Relaxed structures: amorphous Ge14Te50Se36

A learned potential made each cell by melting and quenching, and DFT then relaxed it at 0 K.

A cell of the glass, with its volume free (14 Ge, 36 Se and 50 Te atoms), relaxed in r2SCAN+rVV10:
100
Lattice="15.02 0 0 0 15.02 0 0 0 15.02" pbc="T T T"
Se 13.21 8.077 0.168
Te 9.083 2.643 0.441
Te 14.351 12.06 0.389
Te 3.841 14.548 0.362
Te 5.358 5.027 0.66
Se 9.853 6.315 0.917
Se 2.465 10.558 1.183
Se 7.267 12.165 1.192
Te 8.332 14.678 1.182
Te 6.878 8.941 1.342
Se 12.265 1.203 1.408
Se 10.554 10.022 1.636
Te 1.171 0.809 1.701
Se 1.622 6.793 2.104
Ge 14.358 7.53 2.178
Ge 9.208 8.155 2.252
Te 5.423 2.772 2.516
Te 5.236 7.077 2.539
Se 10.462 13.603 2.506
Te 9.347 4.293 2.582
Ge 9.137 11.674 2.579
Se 12.742 5.958 2.948
Te 4.416 13.696 2.929
Te 13.987 1.929 3.114
Se 3.514 10.161 3.334
Se 14.688 9.36 3.649
Te 7.007 0.368 3.76
Ge 1.871 8.492 3.788
Te 0.464 12.912 4.127
Se 9.29 1.673 4.276
Te 2.342 14.881 4.488
Se 9.615 7.719 4.576
Se 8.113 11.229 4.693
Te 4.42 4.449 4.845
Se 11.92 11.076 4.885
Ge 13.537 5.423 5.08
Se 0.745 4.592 5.172
Ge 9.933 9.924 5.494
Te 7.003 5.03 5.583
Se 11.937 3.867 5.884
Se 2.635 7.932 5.974
Se 12.555 14.999 6.112
Te 4.148 12.015 6.335
Te 8.155 2.029 6.562
Se 13.754 7.273 6.601
Te 0.42 11.53 6.573
Ge 0.969 6.406 6.701
Te 6.43 8.673 6.824
Te 14.551 1.317 6.9
Te 5.123 0.772 6.979
Ge 12.861 11.625 7.023
Te 8.334 14.304 7.258
Te 3.288 2.888 7.467
Se 13.159 3.311 7.811
Se 12.035 13.655 7.973
Te 9.787 9.656 8.065
Te 6.133 11.099 8.056
Te 3.234 14.007 8.089
Ge 6.769 5.322 8.164
Te 9.281 5.777 8.591
Se 12.301 9.923 8.589
Te 5.043 7.147 8.713
Se 1.461 5.661 8.89
Se 6.56 3.257 9.39
Te 12.469 6.537 9.456
Te 1.873 1.676 9.608
Se 0.393 9.367 9.552
Se 10.243 1.777 9.7
Ge 8.717 14.925 9.782
Ge 14.947 7.135 10.011
Ge 8.848 3.67 10.07
Te 3.312 11.671 10.454
Te 14.77 13.915 10.474
Se 9.962 13.065 10.634
Te 6.54 0.4 11.122
Te 13.769 2.977 11.243
Te 2.566 9.12 11.289
Se 13.277 12.152 11.566
Se 6.536 9.471 11.745
Te 4.269 4.376 11.916
Se 11.729 6.623 11.925
Te 6.402 12.753 11.948
Te 3.381 1.739 11.955
Te 1.91 13.407 12.12
Te 7.315 6.138 12.281
Se 0.413 6.548 12.298
Se 8.891 4.185 12.405
Te 8.803 8.559 12.459
Se 11.997 1.796 12.639
Ge 13.477 5.17 12.626
Te 8.993 12.664 12.985
Te 4.666 8.758 13.427
Te 12.384 13.118 13.724
Te 14.802 9.726 14.078
Se 0.536 1.555 14.245
Te 2.99 5.338 14.15
Ge 13.323 2.23 14.571
Te 4.167 11.405 14.55
Se 13.294 4.616 14.911
Te 6.245 1.556 14.977

A cell of the glass, with its volume free (14 Ge, 36 Se and 50 Te atoms), relaxed in r2SCAN+rVV10:
100
Lattice="14.9085 0 0 0 14.9085 0 0 0 14.9085" pbc="T T T"
Se 5.704 5.952 0.302
Te 13.92 12.336 0.396
Te 8.185 12.611 0.367
Te 14.183 9.339 0.471
Te 11.25 0.692 0.559
Te 2.15 9.769 0.62
Te 13.942 0.391 0.675
Ge 7.472 7.43 1.071
Te 0.427 5.811 1.417
Te 6.833 14.83 1.454
Te 2.677 2.783 1.68
Se 9.233 6.03 1.853
Te 10.516 12.825 2.042
Te 5.279 12.573 2.182
Te 10.135 9.989 2.581
Te 4.108 6.898 2.853
Te 13.931 7.893 2.917
Te 2.726 13.467 2.897
Te 12.485 4.082 3.119
Te 6.373 8.708 3.087
Te 4.821 2.208 3.268
Te 7.535 4.734 3.311
Te 14.575 0.674 3.535
Te 2.531 10.81 3.609
Te 1.684 5.13 3.771
Te 13.357 12.566 3.832
Se 12.339 1.747 4.144
Te 8.506 13.75 4.201
Te 12.24 10.029 4.409
Te 2.759 7.916 5.135
Se 9.384 2.563 5.312
Te 13.294 5.695 5.323
Te 7.213 6.748 5.285
Te 10.621 6.691 5.279
Te 3.841 0.929 5.567
Se 10.126 12.607 5.899
Te 4.163 10.218 6.231
Te 0.296 12.937 6.329
Se 6.594 13.698 6.255
Se 0.271 10.343 6.436
Ge 9.677 4.634 6.556
Se 0.639 1.362 6.678
Se 4.002 4.849 6.715
Te 5.47 2.761 6.905
Te 7.384 9.625 7.02
Ge 8.125 12.148 7.098
Se 11.895 0.01 7.366
Ge 10.285 1.768 7.379
Se 7.658 5.258 7.559
Se 9.69 9.008 8.02
Se 11.188 3.818 8.212
Te 12.799 7.567 8.339
Te 13.731 1.507 8.394
Ge 13.924 9.946 8.422
Te 2.147 14.242 8.376
Se 0.984 5.923 8.55
Se 8.366 1.04 8.57
Se 3.809 9.217 8.612
Se 12.304 11.65 8.564
Ge 3.094 4.87 8.912
Se 8.612 12.496 9.436
Se 3.124 2.604 9.666
Te 5.542 12.768 9.76
Ge 9.071 10.197 9.983
Se 0.678 10.227 10.062
Se 4.602 6.191 10.218
Ge 5.299 10.171 10.243
Se 3.009 12.741 10.298
Te 14.589 14.442 10.31
Ge 8.844 1.724 10.797
Ge 0.156 5.934 10.79
Se 12.929 6.96 10.83
Ge 12.256 11.775 10.917
Se 7.256 9.112 11.064
Te 7.156 3.728 11.152
Se 10.953 2.542 11.514
Se 14.645 3.715 11.537
Te 12 14.254 11.587
Ge 1.958 2.919 11.705
Se 10.643 10.237 11.771
Se 14.36 11.095 11.904
Se 3.793 9.919 12.076
Te 5.94 14.871 12.081
Se 8.464 14.726 12.186
Ge 3.487 6.244 12.297
Se 1.37 7.275 12.32
Te 9.16 6.109 12.62
Te 1.662 0.567 12.778
Se 3.25 4.107 13.332
Ge 10.076 3.817 13.354
Te 6.269 2.596 13.568
Se 4.878 7.661 13.614
Se 12.988 6.147 13.96
Te 4.751 11.28 14.294
Te 10.737 7.655 14.393
Te 1.891 12.268 14.499
Se 8.288 9.098 14.581
Te 12.282 3.791 14.727
Te 3.608 0.767 14.769
Se 8.57 2.552 14.79

A cell of the glass, with its volume free (14 Ge, 36 Se and 50 Te atoms), relaxed in r2SCAN+rVV10:
100
Lattice="15.0324 0 0 0 15.0324 0 0 0 15.0324" pbc="T T T"
Te 0.385 12.767 0.239
Te 10.861 8.041 0.406
Se 3.962 14.912 0.369
Se 3.812 7.398 0.722
Ge 1.618 14.981 0.837
Te 7.237 0.039 1.104
Te 10.134 3.558 1.098
Te 5.836 4.304 1.102
Te 9.118 10.091 1.21
Se 9.722 14.515 1.34
Se 1.363 9.915 1.523
Se 0.341 6.015 1.808
Se 12.228 11.339 2.051
Ge 1.931 7.722 2.232
Se 12.304 4.309 2.34
Te 6.189 7.822 2.411
Te 12.858 8.78 2.41
Te 5.59 10.535 2.363
Se 14.043 12.685 2.568
Se 1.841 4.379 2.746
Se 1.058 0.479 3.105
Te 8.48 4.408 3.241
Te 10.149 6.766 3.446
Se 4.285 13.328 3.411
Te 4.538 2.526 3.637
Se 12.896 2.46 3.643
Se 8.418 8.646 3.804
Ge 3.281 0.373 4.056
Te 2.415 11.828 4.33
Se 2.607 7.664 4.503
Te 7.288 1.153 4.588
Ge 1.606 5.508 4.832
Se 8.97 12.26 4.828
Te 14.436 9.854 5.001
Te 9.765 14.853 5.226
Se 14.316 5.684 5.355
Te 11.658 10.961 5.509
Te 11.227 2.514 5.643
Se 6.378 5.801 5.597
Te 5.612 10.183 5.845
Se 10.467 6.292 6.024
Se 3.31 0.135 6.449
Se 2.935 4.296 6.372
Te 12.984 0.569 6.606
Ge 2.256 13.049 6.611
Te 0.165 2.227 6.76
Te 14.421 7.758 6.835
Ge 5.988 7.787 6.927
Te 7.623 11.679 6.901
Ge 8.325 5.716 6.956
Se 14.939 13.146 7.07
Te 6.646 2.078 7.158
Te 10.912 9.638 7.757
Se 8.637 3.486 7.86
Se 3.817 7.965 7.9
Ge 3.098 5.747 8.262
Se 7.76 7.474 8.491
Se 2.896 11.866 8.605
Te 12.52 4.323 8.789
Ge 0.57 12.037 9.073
Se 14.658 9.839 9.228
Se 4.574 4.267 9.351
Te 0.585 2.135 9.492
Te 0.872 6.315 9.482
Ge 12.443 10.753 9.528
Se 12.479 13.088 9.532
Se 5.995 10.837 9.732
Te 11.702 6.703 10.121
Te 11.103 2.468 10.174
Se 9.436 12.839 10.249
Te 2.499 0.218 10.346
Te 6.926 12.901 10.906
Te 14.712 13.025 11.292
Te 5.663 9.035 11.533
Te 4.587 1.382 11.619
Te 1.218 4.628 11.62
Te 4.654 5.196 11.714
Se 11.788 9.928 11.715
Te 13.126 1.557 11.822
Te 7.45 4.949 12.069
Te 8.262 8.687 12.221
Ge 10.477 11.847 12.188
Te 8.678 0.458 12.379
Te 10.803 5.749 12.459
Te 2.086 9.725 12.489
Te 2.322 12.541 12.528
Se 1.56 6.577 13.331
Te 14.417 7.899 13.358
Se 11.946 13.133 13.512
Te 8.418 11.135 13.706
Ge 3.444 1.736 13.974
Se 1.054 1.557 14.15
Ge 10.492 14.894 14.143
Te 7.432 2.16 14.272
Te 12.997 5.688 14.264
Te 12.193 1.837 14.407
Te 7.045 6.33 14.476
Se 3.57 3.934 14.902
Ge 3.086 9.584 14.916
Se 5.03 10.958 14.944

A cell of the glass, with its volume free (14 Ge, 36 Se and 50 Te atoms), relaxed in r2SCAN+rVV10:
100
Lattice="15.0306 0 0 0 15.0306 0 0 0 15.0306" pbc="T T T"
Te 14.175 5.554 0.018
Te 13.756 2.175 0.182
Te 8.913 0.422 0.527
Se 4.398 12.112 0.631
Ge 3.948 9.776 0.723
Ge 2.718 4.622 0.826
Se 1.612 6.668 0.901
Se 0.543 13.149 1.052
Se 5.07 4.863 1.278
Te 8.588 5.244 1.369
Te 1.843 0.242 1.574
Ge 5.493 7.168 1.629
Te 7.769 11.147 1.74
Te 11.335 6.094 1.818
Te 10.26 12.983 2.522
Te 12.435 1.916 2.571
Se 1.893 3.302 2.636
Se 7.633 7.182 2.713
Se 4.196 8.716 2.865
Te 8.472 1.744 3.016
Te 5.741 1.773 3.067
Te 12.763 14.271 3.095
Te 0.025 9.329 3.151
Se 5.483 14.242 3.436
Se 10.839 8.019 3.479
Ge 3.102 14.394 3.708
Se 1.954 12.343 4.088
Te 2.254 5.406 4.176
Se 13.306 10.782 4.39
Te 7.308 11.106 4.37
Se 13.524 5.799 4.986
Se 2.685 1.038 5.319
Te 9.493 12.612 5.288
Te 1.31 8.386 5.365
Ge 11.776 7.345 5.535
Te 6.1 4.817 5.609
Se 3.533 9.509 6.101
Se 3.602 4.595 6.157
Ge 2.696 11.71 6.243
Te 9.453 1.931 6.327
Te 6.793 7.371 6.339
Te 13.636 1.472 6.538
Te 12.684 9.574 6.559
Te 12.323 13.682 6.688
Se 4.617 12.935 6.942
Te 7.671 15.028 6.923
Te 10.056 6.174 7.094
Ge 3.794 0.157 7.237
Se 0.434 3.278 7.221
Ge 14.192 5.206 7.18
Se 0.774 11.586 7.725
Te 0.12 14.419 7.789
Se 5.664 1.381 7.993
Te 0.788 6.945 8.264
Te 8.702 10.738 8.368
Te 11.22 2.065 8.605
Se 7.322 4.357 8.871
Te 12.035 5.287 8.882
Ge 6.599 6.65 8.868
Se 2.284 0.261 9.027
Se 4.235 7.021 8.966
Te 11.265 13.876 9.263
Te 1.565 10.044 9.62
Te 4.293 11.05 9.662
Se 2.554 3.608 9.945
Te 13.194 7.811 9.868
Te 11.007 11.177 9.851
Te 7.129 12.458 9.888
Ge 1.138 5.439 10.402
Se 7.89 7.603 10.545
Te 9.368 1.996 10.772
Te 8.833 4.873 10.904
Te 13.928 2.076 11.144
Se 14.033 4.73 11.244
Ge 4.096 7.231 11.305
Se 11.078 8.191 11.3
Se 5.119 1.657 11.751
Te 13.978 10.95 11.949
Ge 3.822 3.647 11.953
Se 1.803 7.082 11.99
Te 4.713 9.714 12.022
Te 14.931 13.506 12.037
Se 5.292 5.47 12.381
Te 7.573 11.588 12.45
Se 2.359 13.156 12.569
Te 9.431 13.752 12.681
Te 11.871 1.827 12.903
Ge 11.697 7.511 13.498
Te 2.07 3.154 13.808
Te 8.297 6.627 13.847
Se 11.618 5.161 13.916
Se 13.911 8.021 14.135
Se 7.934 2.398 14.195
Se 12.639 10.965 14.239
Te 5.513 1.578 14.269
Te 11.54 13.234 14.467
Se 5.595 8.449 14.64
Te 9.686 8.806 14.659
Ge 2.198 12.138 14.72
Se 1.791 9.767 14.757

A cell of the glass, with its volume free (14 Ge, 36 Se and 50 Te atoms), relaxed in r2SCAN+rVV10:
100
Lattice="14.9418 0 0 0 14.9418 0 0 0 14.9418" pbc="T T T"
Te 0.982 13.205 0.06
Ge 9.259 3.908 0.277
Ge 3.529 1.5 0.652
Se 10.135 1.84 0.797
Se 4.704 3.54 0.932
Se 5.147 14.722 0.867
Te 14.459 6.526 1.07
Se 9.422 11.035 1.199
Ge 7.842 7.129 1.624
Te 13.057 9.005 1.585
Se 5.576 7.881 1.668
Te 11.832 11.914 1.699
Te 14.564 3.148 1.941
Se 7.946 4.789 2.107
Te 12.237 5.166 2.19
Te 6.6 1.337 2.357
Se 2.844 10.081 2.384
Ge 1.805 12.244 2.368
Te 1.792 1.106 2.576
Te 3.197 4.871 2.736
Se 8.372 14.497 2.671
Te 12.879 0.921 3.158
Se 9.102 8.389 3.227
Se 6.474 11.019 3.338
Te 14.438 12.491 3.541
Te 10.925 2.684 3.817
Se 3.284 13.325 3.929
Ge 4.233 11.148 4.01
Te 0.867 6.61 4.159
Ge 7.42 12.999 4.252
Te 11.375 13.03 4.269
Te 12.617 8.796 4.353
Te 3.184 2.886 4.665
Te 0.018 4.05 5.121
Se 5.689 6.96 5.055
Se 7.035 2.986 5.214
Ge 7.977 7.564 5.169
Se 9.324 11.877 5.194
Te 14.842 10.075 5.346
Se 9.574 5.827 5.558
Te 0.143 0.865 5.843
Se 5.928 13.988 5.836
Te 12.32 3.851 6.052
Se 3.918 10.377 6.244
Ge 7.109 0.991 6.536
Se 9.365 0.339 6.71
Ge 5.509 8.674 6.736
Ge 8.384 4.186 6.803
Te 1.268 7.799 6.788
Se 3.727 4.564 6.877
Se 7.826 9.191 6.922
Te 11.29 8.353 7.526
Te 13.857 12.475 7.636
Se 2.022 1.229 7.653
Te 13.204 0.271 7.751
Se 1.426 12.284 7.878
Te 9.946 2.469 8.055
Te 14.436 6.366 8.3
Se 7.163 5.348 8.444
Ge 5.326 3.827 8.485
Se 6.042 1.541 8.587
Te 10.577 11.136 8.731
Se 4.623 8.162 8.906
Te 0.74 2.564 9.365
Te 2.078 5.052 9.393
Se 7.49 13.183 9.437
Te 11.197 5.061 9.466
Te 12.803 9.608 9.472
Te 5.238 12.075 10.079
Te 3.325 14.666 10.076
Te 6.409 9.381 10.329
Se 10.974 13.422 10.25
Te 1.916 11.92 10.453
Se 4.366 4.108 10.614
Te 9.741 7.008 10.779
Te 1.147 9.159 10.829
Ge 8.929 12.914 11.3
Te 11.525 3.138 11.487
Se 0.612 5.309 11.603
Te 8.935 2.329 11.753
Te 11.949 8.129 11.904
Se 9.026 10.659 12.097
Te 12.943 11.712 12.213
Te 14.235 14.171 12.174
Te 4.394 14.387 12.589
Te 4.324 8.277 12.698
Se 7.947 4.127 13.242
Te 14.729 9.757 13.19
Se 2.648 1.173 13.4
Se 8.556 14.002 13.412
Te 2.257 4.74 13.496
Te 2.937 11.997 13.563
Te 12.358 0.619 13.903
Te 14.168 2.692 14.096
Ge 8.388 11.743 14.149
Se 8.38 7.792 14.351
Ge 6.172 8.776 14.479
Se 6.119 11.183 14.523
Te 2.498 7.244 14.604
Se 11.053 5.48 14.881

A cell of the glass, with its volume free (14 Ge, 36 Se and 50 Te atoms), relaxed in r2SCAN+rVV10:
100
Lattice="15.0014 0 0 0 15.0014 0 0 0 15.0014" pbc="T T T"
Se 1.012 1.585 0.251
Te 13.279 10.022 0.457
Te 7.124 6.087 0.6
Ge 4.662 3.473 0.667
Te 11.437 0.531 0.752
Se 7.041 3.371 0.792
Te 14.578 7.176 0.775
Te 0.167 3.927 1.106
Te 10.427 8.884 1.357
Te 6.627 0.438 1.482
Te 9.523 12.691 1.658
Te 4.026 1.203 1.854
Te 4.638 10.825 1.941
Te 3.97 5.581 1.998
Te 12.89 6.023 2.598
Te 1.823 12.484 2.685
Se 14.441 13.787 2.791
Se 1.999 4.24 2.967
Te 8.48 6.573 2.954
Te 8.325 10.623 3.054
Se 9.221 2.936 3.24
Te 14.123 10.079 3.162
Te 6.145 12.365 3.811
Te 14.718 1.059 3.882
Te 2.857 8.073 3.986
Se 11.252 2.066 4.096
Te 12.188 8.432 4.16
Te 7.102 1.883 4.259
Se 2.979 13.97 4.43
Te 5.521 8.632 4.793
Te 11.094 11.476 4.899
Te 6.745 6.112 5.103
Se 14.266 4.001 5.514
Te 8.324 14.215 5.562
Se 3.653 3.844 5.759
Se 10.816 5.634 5.775
Ge 11.93 3.542 5.869
Te 3.674 11.95 6.038
Se 1.748 7.347 6.132
Te 14.34 0.036 6.439
Se 7.544 3.37 6.482
Te 9.087 11.739 6.856
Se 4.77 0.689 6.973
Te 14.989 10.322 6.992
Ge 5.321 2.995 7.246
Ge 3.059 5.634 7.19
Te 9.225 8.423 7.249
Te 12.586 11.595 7.292
Te 4.873 9.317 7.501
Se 1.215 1.308 7.57
Ge 0.062 3.397 7.678
Ge 6.843 14.786 7.69
Se 1.733 12.067 7.752
Se 11.545 2.444 7.954
Ge 10.782 6.481 8.061
Te 5.162 6.342 8.602
Te 6.38 12.396 8.698
Se 1.338 5.079 8.763
Se 12.953 7.386 8.758
Se 13.204 3.57 9.168
Se 7.721 1.252 9.338
Se 5.047 3.818 9.42
Te 9.629 4.672 9.569
Se 10.462 13.697 9.63
Se 14.106 13.713 9.738
Te 8.816 9.253 9.843
Se 2.25 8.352 9.967
Te 3.676 10.396 10.165
Se 11 10.319 10.564
Ge 12.458 8.455 10.838
Ge 8.594 14.576 10.779
Te 1.25 2.004 10.985
Te 8.028 6.284 11.182
Se 6.918 12.917 11.151
Ge 12.243 14.084 11.169
Te 1.166 14.228 11.226
Se 12.421 1.33 11.85
Se 14.156 9.841 11.801
Se 0.467 6.064 12.044
Ge 1.011 8.383 12.019
Te 5.762 9.384 11.952
Te 7.585 3.786 12.307
Se 11.594 7.001 12.534
Se 3.734 0 12.923
Te 4.394 7.255 12.924
Se 11.884 12.559 12.947
Se 8.608 0.363 13.003
Ge 2.387 1.957 13.297
Ge 10.688 1.48 13.446
Se 3.847 3.801 13.414
Ge 13.559 6.039 13.442
Te 10.018 3.954 13.734
Se 13.199 3.828 13.948
Te 2.449 9.062 14.093
Te 8.809 9.277 14.151
Te 8.347 12.027 14.237
Te 5.116 12.496 14.806
Se 0.609 11.309 14.854
Te 13.269 13.55 14.87
Te 2.565 13.699 14.984
